Relaxed structures from a DFT study of these cases:
- the reaction Y(acac)2* + F* + Hacac(g) → Y(acac)3* + HF(g) at a top Y atom (originally bonded to 3 O and 3 F) on fluorinated bixbyite Y2O3(111), with 3.1 F per nm²
- the reaction Y(acac)3* → Y vacancy + Y(acac)3(g) at a top Y atom (originally bonded to 3 O and 3 F) on fluorinated bixbyite Y2O3(111), with 3.1 F per nm²
- the reaction Y* + 3 F* → Y vacancy + YF3(g) at a top Y atom (originally bonded to 3 O and 3 F) on fluorinated bixbyite Y2O3(111), with 3.1 F per nm²
- the reaction Y* + 3 F* + 3 Hacac(g) → Y vacancy + Y(acac)3(g) + 3 HF(g) at a top Y atom (originally bonded to 3 O and 3 F) on fluorinated bixbyite Y2O3(111), with 3.1 F per nm²
- the reaction Y(acac)2* + F* + Sn(acac)2(g) → Y(acac)3* + SnF(acac)(g) at a top Y atom (originally bonded to 3 O and 3 F) on fluorinated bixbyite Y2O3(111), with 3.1 F per nm²
- the reaction Y* + 3 F* + 3 Sn(acac)2(g) → Y vacancy + Y(acac)3(g) + 3 SnF(acac)(g) at a top Y atom (originally bonded to 3 O and 3 F) on fluorinated bixbyite Y2O3(111), with 3.1 F per nm²
- a top Y atom (originally bonded to 3 O and 3 F) carrying 2 acac (the surface has 2 F fewer) on fluorinated bixbyite Y2O3(111), with 3.1 F per nm²
- a top Y atom (originally bonded to 3 O and 3 F) carrying 3 acac (the surface has 3 F fewer) on fluorinated bixbyite Y2O3(111), with 3.1 F per nm²

They can include metastable forms and reference structures, such as a clean host or a free molecule. Learned potentials proposed many of the starting structures, and made any amorphous part.

A slab (C15F9H21O72Y48), relaxed in r2SCAN+rVV10 with the first 43 atoms held:
165
Lattice="14.9658 0 0 -7.4829 12.9608 0 0 0 27.5" pbc="T T F"
F 4.047 0.017 6.001
F 12.923 3.493 6
F 5.474 9.456 6.006
F 0.049 6.609 6.212
F -1.782 9.61 6.212
F 1.732 9.696 6.212
O 3.622 6.319 6.573
O -3.82 6.661 6.574
O 0.197 12.935 6.573
O 10.936 0.109 6.799
O 9.258 3.16 6.781
O 2.113 3.43 6.799
O 5.593 3.358 6.781
O 7.597 6.435 6.781
O 9.4 9.412 6.8
Y -1.973 5.538 7.064
Y 3.67 8.479 7.064
Y -1.698 11.896 7.064
Y 3.773 2.04 7.223
Y 7.346 2.067 7.154
Y 11.31 2.242 7.223
Y 9.499 5.325 7.154
Y 5.602 5.561 7.154
Y 7.366 8.671 7.223
Y 0 8.637 7.348
Y 1.765 5.469 7.401
Y -3.626 8.694 7.401
Y 1.86 11.75 7.401
Y 0.272 2.369 7.498
Y -5.563 11.536 7.499
Y 5.291 12.004 7.497
O 1.866 0.789 7.745
O 13.347 1.215 7.743
O 7.237 10.947 7.746
O 5.519 0.789 8.097
O 11.52 4.381 8.097
O -0.263 4.499 8.07
O 5.409 7.783 8.095
O 3.713 10.479 8.072
O -3.451 10.934 8.072
O -1.658 7.551 8.281
O 1.77 7.746 8.28
O -0.112 10.617 8.281
O 7.579 2.304 9.298
O 5.69 5.241 9.298
O 9.178 5.408 9.298
O 11.044 1.929 9.482
O 3.634 2.427 9.482
O 7.769 8.596 9.482
O 2.065 5.159 9.609
O -4.046 8.588 9.609
O 1.979 12.166 9.61
O 0.254 2.126 9.719
O -5.766 11.673 9.72
O 5.511 12.113 9.719
Y 2.102 0.924 10.109
Y 13.112 1.353 10.107
Y 7.234 10.674 10.109
Y 5.618 1.35 10.186
Y 10.984 4.187 10.186
Y 5.844 7.416 10.185
Y 0.045 4.323 10.287
Y 7.482 4.318 10.317
Y -3.76 10.756 10.288
Y 3.713 10.835 10.289
Y 9.124 1.215 10.486
Y 3.975 4.447 10.486
Y 1.89 7.322 10.505
Y 9.348 7.291 10.486
Y -2.086 7.658 10.505
Y 0.193 10.934 10.505
O -0.191 6.462 10.858
O 1.978 9.561 10.858
O -1.789 9.889 10.858
O -2.004 3.481 10.958
O 5.467 9.48 10.96
O -3.464 12.951 10.96
O 7.17 0.06 11.177
O 11.326 6.176 11.177
O 3.951 6.718 11.176
O 5.796 3.252 11.364
O 9.249 3.39 11.364
O 7.401 6.312 11.364
O 13.262 0.867 12.426
O 1.605 1.037 12.427
O 7.581 11.045 12.426
O 0.318 4.068 12.5
O -4.117 10.648 12.5
O 3.799 11.197 12.503
O 9.483 0.825 12.601
O 3.457 4.331 12.601
O 9.505 7.796 12.601
O 1.644 7.544 12.766
O -1.771 7.761 12.767
O 0.125 10.608 12.765
Y -1.735 3.207 13.131
Y -0.136 6.241 13.117
Y 2.142 9.719 13.117
Y 5.571 9.849 13.133
Y -2.008 9.953 13.117
Y -3.836 12.855 13.134
Y 3.637 6.483 13.396
Y -3.686 6.564 13.397
Y 0.046 12.865 13.397
Y 7.483 12.955 13.389
Y 9.32 3.069 13.514
Y 5.482 3.35 13.514
Y 7.644 6.534 13.515
Y 11.27 0.204 13.591
Y 2.026 3.094 13.592
Y 9.156 9.653 13.595
O 3.913 1.911 13.858
O 7.325 2.166 13.916
O 11.352 2.43 13.86
O -1.998 5.207 13.86
O 9.423 5.257 13.916
O 5.698 5.53 13.916
O 3.97 8.622 13.864
O 7.186 8.614 13.866
O -1.973 12.082 13.865
F 1.726 5.497 14.437
F -3.592 8.719 14.432
F 1.855 11.704 14.437
O 0.008 2.158 14.816
O -5.622 11.869 14.817
O 5.609 11.884 14.817
H 3.293 0.97 15.746
O 10.783 0.451 15.825
H 12.471 2.366 15.754
O 2.483 3.393 15.826
O 9.184 9.097 15.835
H 6.683 9.616 15.753
C -0.365 2.535 16.022
C 5.466 11.373 16.023
C -5.117 12.006 16.028
C 2.649 0.442 16.461
H 1.709 1.001 16.488
H 13.247 0.979 16.48
C 13.256 2.072 16.462
C 6.538 10.439 16.465
H 7.487 10.981 16.496
C 1.731 3.729 16.764
C -5.158 9.597 16.79
C 3.384 12.591 16.763
C 0.381 3.307 16.895
C -4.847 10.979 16.912
C 4.423 11.633 16.894
H 3.103 0.482 17.449
H 2.411 5.618 17.387
H 1.412 12.209 17.386
H 13 2.437 17.455
H 6.342 10.026 17.453
H -0.119 3.582 17.813
C 2.313 4.62 17.824
H 9.837 7.693 17.759
H 4.433 11.061 17.812
H -4.374 11.278 17.838
C 2.316 12.646 17.819
H -3.633 8.639 17.923
C -4.725 8.691 17.911
H 9.573 0.724 18.056
H 3.318 4.281 18.075
H 1.697 4.686 18.719
H 2.575 12.096 18.722
H -5.039 9.083 18.881

A slab (C15F9H21O72Y48), relaxed in r2SCAN+rVV10 with the first 43 atoms held:
165
Lattice="14.9658 0 0 -7.4829 12.9608 0 0 0 27.5" pbc="T T F"
F 4.047 0.017 6.001
F 12.923 3.493 6
F 5.474 9.456 6.006
F 0.049 6.609 6.212
F -1.782 9.61 6.212
F 1.732 9.696 6.212
O 3.622 6.319 6.573
O -3.82 6.661 6.574
O 0.197 12.935 6.573
O 10.936 0.109 6.799
O 9.258 3.16 6.781
O 2.113 3.43 6.799
O 5.593 3.358 6.781
O 7.597 6.435 6.781
O 9.4 9.412 6.8
Y -1.973 5.538 7.064
Y 3.67 8.479 7.064
Y -1.698 11.896 7.064
Y 3.773 2.04 7.223
Y 7.346 2.067 7.154
Y 11.31 2.242 7.223
Y 9.499 5.325 7.154
Y 5.602 5.561 7.154
Y 7.366 8.671 7.223
Y 0 8.637 7.348
Y 1.765 5.469 7.401
Y -3.626 8.694 7.401
Y 1.86 11.75 7.401
Y 0.272 2.369 7.498
Y -5.563 11.536 7.499
Y 5.291 12.004 7.497
O 1.866 0.789 7.745
O 13.347 1.215 7.743
O 7.237 10.947 7.746
O 5.519 0.789 8.097
O 11.52 4.381 8.097
O -0.263 4.499 8.07
O 5.409 7.783 8.095
O 3.713 10.479 8.072
O -3.451 10.934 8.072
O -1.658 7.551 8.281
O 1.77 7.746 8.28
O -0.112 10.617 8.281
O 7.579 2.304 9.298
O 5.69 5.241 9.298
O 9.178 5.408 9.298
O 11.044 1.929 9.483
O 3.634 2.427 9.483
O 7.77 8.596 9.483
O 2.066 5.159 9.608
O -4.046 8.588 9.609
O 1.979 12.166 9.609
O 0.254 2.126 9.719
O -5.766 11.673 9.72
O 5.511 12.113 9.719
Y 2.102 0.924 10.109
Y 13.112 1.354 10.107
Y 7.234 10.674 10.108
Y 5.619 1.349 10.186
Y 10.985 4.187 10.185
Y 5.844 7.416 10.185
Y 0.045 4.323 10.288
Y 7.483 4.318 10.317
Y -3.759 10.755 10.288
Y 3.713 10.835 10.289
Y 9.124 1.216 10.486
Y 3.975 4.447 10.486
Y 1.891 7.322 10.504
Y 9.348 7.29 10.486
Y -2.086 7.657 10.504
Y 0.193 10.934 10.504
O -0.189 6.462 10.857
O 1.978 9.562 10.858
O -1.789 9.889 10.857
O -2.004 3.482 10.958
O 5.466 9.48 10.959
O -3.463 12.951 10.959
O 7.17 0.06 11.177
O 11.326 6.176 11.177
O 3.951 6.717 11.177
O 5.796 3.251 11.364
O 9.249 3.39 11.364
O 7.402 6.312 11.364
O 13.261 0.869 12.426
O 1.606 1.038 12.426
O 7.58 11.047 12.426
O 0.318 4.068 12.501
O -4.117 10.647 12.502
O 3.798 11.199 12.502
O 9.484 0.825 12.602
O 3.457 4.331 12.601
O 9.507 7.796 12.601
O 1.644 7.544 12.765
O -1.769 7.76 12.764
O 0.124 10.608 12.765
Y -1.736 3.209 13.132
Y -0.135 6.243 13.116
Y 2.141 9.719 13.116
Y 5.568 9.85 13.132
Y -2.007 9.952 13.116
Y -3.834 12.855 13.132
Y 3.637 6.483 13.398
Y -3.685 6.565 13.398
Y 0.047 12.865 13.398
Y 7.483 12.958 13.388
Y 9.321 3.069 13.515
Y 5.482 3.35 13.514
Y 7.645 6.533 13.514
Y 11.272 0.205 13.591
Y 2.026 3.093 13.591
Y 9.148 9.655 13.589
O 3.912 1.91 13.861
O 7.324 2.166 13.916
O 11.353 2.43 13.861
O -1.997 5.208 13.864
O 9.424 5.256 13.917
O 5.699 5.53 13.916
O 3.969 8.623 13.863
O 7.183 8.613 13.86
O -1.972 12.082 13.864
F 1.726 5.499 14.437
F -3.58 8.71 14.438
F 1.854 11.701 14.438
O 0.008 2.155 14.817
O -5.622 11.874 14.816
O 5.613 11.888 14.817
H 3.279 0.983 15.748
H 12.473 2.348 15.748
H 6.693 9.623 15.747
O 10.784 0.448 15.825
O 2.481 3.394 15.824
O 9.184 9.114 15.822
C -0.364 2.532 16.023
C 5.47 11.375 16.022
C -5.106 12.008 16.021
C 2.645 0.444 16.463
H 1.699 0.991 16.499
H 13.255 0.975 16.501
C 13.257 2.068 16.464
C 6.543 10.441 16.464
H 7.491 10.983 16.504
C 1.729 3.731 16.762
C -5.105 9.595 16.755
C 3.384 12.587 16.76
C 0.381 3.305 16.895
C -4.803 10.976 16.89
C 4.427 11.632 16.893
H -3.817 8.039 17.336
H 3.103 0.483 17.449
H 12.995 2.447 17.45
H 2.34 5.64 17.392
H 6.343 10.022 17.448
H 1.427 12.15 17.386
H -0.12 3.58 17.813
C 2.304 4.632 17.817
C -4.604 8.64 17.8
H 4.437 11.059 17.81
H -4.31 11.271 17.806
C 2.313 12.63 17.812
H 9.531 0.705 18.025
H 3.331 4.336 18.033
H 9.562 7.956 18.084
H 1.714 4.659 18.73
H -4.199 9.136 18.68
H 2.586 12.109 18.728

A slab (C15F9H21O72Y48), relaxed in r2SCAN+rVV10 with the first 43 atoms held:
165
Lattice="14.9658 0 0 -7.4829 12.9608 0 0 0 27.5" pbc="T T F"
F 4.047 0.017 6.001
F 12.923 3.493 6
F 5.474 9.456 6.006
F 0.049 6.609 6.212
F -1.782 9.61 6.212
F 1.732 9.696 6.212
O 3.622 6.319 6.573
O -3.82 6.661 6.574
O 0.197 12.935 6.573
O 10.936 0.109 6.799
O 9.258 3.16 6.781
O 2.113 3.43 6.799
O 5.593 3.358 6.781
O 7.597 6.435 6.781
O 9.4 9.412 6.8
Y -1.973 5.538 7.064
Y 3.67 8.479 7.064
Y -1.698 11.896 7.064
Y 3.773 2.04 7.223
Y 7.346 2.067 7.154
Y 11.31 2.242 7.223
Y 9.499 5.325 7.154
Y 5.602 5.561 7.154
Y 7.366 8.671 7.223
Y 0 8.637 7.348
Y 1.765 5.469 7.401
Y -3.626 8.694 7.401
Y 1.86 11.75 7.401
Y 0.272 2.369 7.498
Y -5.563 11.536 7.499
Y 5.291 12.004 7.497
O 1.866 0.789 7.745
O 13.347 1.215 7.743
O 7.237 10.947 7.746
O 5.519 0.789 8.097
O 11.52 4.381 8.097
O -0.263 4.499 8.07
O 5.409 7.783 8.095
O 3.713 10.479 8.072
O -3.451 10.934 8.072
O -1.658 7.551 8.281
O 1.77 7.746 8.28
O -0.112 10.617 8.281
O 7.599 2.283 9.298
O 5.704 5.237 9.286
O 9.177 5.384 9.286
O 11.052 1.923 9.488
O 3.641 2.418 9.469
O 7.76 8.611 9.462
O 2.049 5.165 9.605
O -4.05 8.624 9.603
O 1.992 12.136 9.627
O 0.253 2.132 9.717
O -5.76 11.683 9.729
O 5.501 12.099 9.722
Y 2.099 0.943 10.126
Y 13.12 1.349 10.142
Y 7.231 10.689 10.11
Y 5.636 1.338 10.184
Y 11.008 4.176 10.198
Y 5.83 7.413 10.175
Y 0.015 4.319 10.285
Y 7.492 4.306 10.305
Y -3.752 10.797 10.286
Y 3.725 10.806 10.308
Y 3.975 4.435 10.438
Y 9.329 7.291 10.406
Y 9.148 1.201 10.496
Y 1.884 7.279 10.532
Y -2.119 7.689 10.488
Y 0.223 10.918 10.507
O -0.237 6.493 10.872
O 1.989 9.502 10.915
O -1.785 9.914 10.854
O 4.025 0.023 11.004
O -1.996 3.462 10.997
O 5.496 9.473 10.983
O 11.302 6.207 11.126
O 7.188 0.039 11.179
O 3.947 6.717 11.159
O 5.813 3.235 11.338
O 7.393 6.317 11.331
O 9.258 3.381 11.365
O 13.291 0.825 12.426
O 1.613 1.064 12.421
O 0.387 4.115 12.44
O 7.583 11.058 12.445
O 3.488 4.306 12.519
O 9.441 7.831 12.492
O -4.087 10.695 12.514
O 3.799 11.161 12.527
O 9.521 0.795 12.613
O -1.862 7.818 12.813
O 0.135 10.581 12.763
O 1.631 7.384 12.924
Y -0.273 6.24 13.088
Y -1.983 10.01 13.088
Y -1.716 3.195 13.244
Y 2.162 9.67 13.159
Y 5.596 9.849 13.16
Y -3.825 12.935 13.185
Y -3.785 6.585 13.345
Y 3.728 6.427 13.422
Y 0.084 12.862 13.398
Y 0.056 0.045 13.47
Y 9.337 3.064 13.51
Y 5.524 3.352 13.483
Y 7.65 6.56 13.475
Y 9.149 9.688 13.473
Y 11.337 0.209 13.619
Y 2.051 3.208 13.623
O -2.159 5.227 13.714
O 11.348 2.427 13.84
O 4.013 8.584 13.846
O 3.944 1.983 13.935
O 7.347 2.146 13.905
O 9.379 5.279 13.894
O 5.763 5.521 13.877
O -1.958 12.11 13.88
O 7.275 8.65 14.027
F 1.818 11.646 14.449
F -3.938 8.667 14.522
O -5.745 11.685 14.849
O 0.059 4.233 14.928
F 2.674 5.044 14.897
O 5.431 11.615 14.907
O 13.993 1.631 15.02
O 1.612 1.421 15.22
O 10.797 0.419 15.847
H 6.46 9.357 15.789
C 5.097 11.028 16.023
C -5.344 11.702 16.095
C -0.207 4.248 16.167
C 2.244 1.202 16.284
C -0.9 1.87 16.28
H -4.28 9.863 16.28
H -0.713 6.265 16.509
H 2.573 3.308 16.616
H 1.018 5.91 16.631
H 8.963 9.726 16.561
C 6.045 10.005 16.569
C 3.114 12.434 16.649
C -5.134 10.368 16.739
C 3.963 11.309 16.774
C -5.07 12.854 16.8
C -0.665 3.12 16.857
C 0.021 5.543 16.885
H 7.041 12.846 16.866
H 3.948 2.246 16.978
C 2.86 2.344 17.035
H 6.886 10.548 17.018
H 1.039 12.325 16.972
H 12.86 0.367 17.162
C 13.892 0.709 17.203
H 5.581 9.403 17.347
H 3.773 10.648 17.609
C 1.93 12.55 17.565
H -4.972 10.453 17.812
H -4.647 12.749 17.789
H 9.319 0.616 17.917
H -0.756 3.19 17.932
H -0.096 5.467 17.965
H 2.58 2.303 18.09
H 14.15 0.959 18.231
H 1.969 11.861 18.407
